Relaxed surfaces of SnNiF8 (C2/m)

Miller indices refer to the conventional cell with roughly a = 9.5 Å, b = 5.5 Å, c = 4.6 Å, beta = 91.5°. A slab's termination, or an adsorbate's site, needn't be the most stable one. Unless it was free, the lattice is the bulk crystal's, which may come from another functional.

A (100) slab (24 F, 3 Ni and 3 Sn atoms), relaxed in r2SCAN+rVV10:
30
Lattice="4.6155 0 0 0 5.3356 0 0 0 27.1545" pbc="T T F"
F 3.75 0 7.105
F 3.486 2.668 7.485
F 1.341 1.389 7.954
F 1.341 3.947 7.954
Sn 4.609 0 8.761
Ni 2.31 2.668 8.772
F 3.273 1.379 9.578
F 3.273 3.957 9.578
F 1.137 2.668 10.065
F 0.907 0 10.389
F 3.778 2.668 11.948
F 3.541 0 12.272
F 1.409 1.282 12.772
F 1.409 4.054 12.772
Ni 2.382 0 13.577
Sn 0.074 2.668 13.577
F 3.354 1.282 14.383
F 3.354 4.054 14.383
F 1.222 0 14.882
F 0.986 2.668 15.207
F 3.857 0 16.766
F 3.626 2.668 17.089
F 1.491 1.379 17.576
F 1.491 3.957 17.576
Sn 0.154 0 18.394
Ni 2.454 2.668 18.383
F 3.422 1.389 19.2
F 3.422 3.947 19.2
F 1.278 2.668 19.669
F 1.014 0 20.05

A (100) slab (40 F, 5 Ni and 5 Sn atoms), relaxed in r2SCAN+rVV10 with the first 18 atoms held:
50
Lattice="4.6155 0 0 0 5.3356 0 0 0 36.768" pbc="T T F"
F 3.354 1.282 14.382
F 3.354 4.053 14.382
F 1.223 0 14.883
F 0.984 2.668 15.208
F 3.854 0 16.754
F 3.615 2.668 17.078
F 1.484 1.386 17.579
F 1.484 3.95 17.579
Sn 0.148 0 18.384
Ni 2.456 2.668 18.384
F 3.428 1.386 19.189
F 3.428 3.95 19.189
F 1.297 2.668 19.69
F 1.058 0 20.014
F 3.928 2.668 21.56
F 3.689 0 21.885
F 1.558 1.282 22.386
F 1.558 4.053 22.386
F 3.75 0 7.105
F 3.486 2.668 7.485
F 1.341 1.389 7.954
F 1.341 3.947 7.954
Sn 4.609 0 8.761
Ni 2.31 2.668 8.772
F 3.273 1.379 9.578
F 3.273 3.957 9.578
F 1.137 2.668 10.065
F 0.907 0 10.389
F 3.778 2.668 11.948
F 3.541 0 12.272
F 1.409 1.282 12.772
F 1.409 4.054 12.772
Ni 2.382 0 13.577
Sn 0.074 2.668 13.577
Ni 2.53 0 23.191
Sn 0.222 2.668 23.191
F 3.503 1.282 23.996
F 3.503 4.054 23.996
F 1.371 0 24.496
F 1.134 2.668 24.82
F 4.005 0 26.379
F 3.775 2.668 26.702
F 1.639 1.379 27.19
F 1.639 3.957 27.19
Sn 0.303 0 28.007
Ni 2.602 2.668 27.996
F 3.571 1.389 28.814
F 3.571 3.947 28.814
F 1.426 2.668 29.283
F 1.162 0 29.663
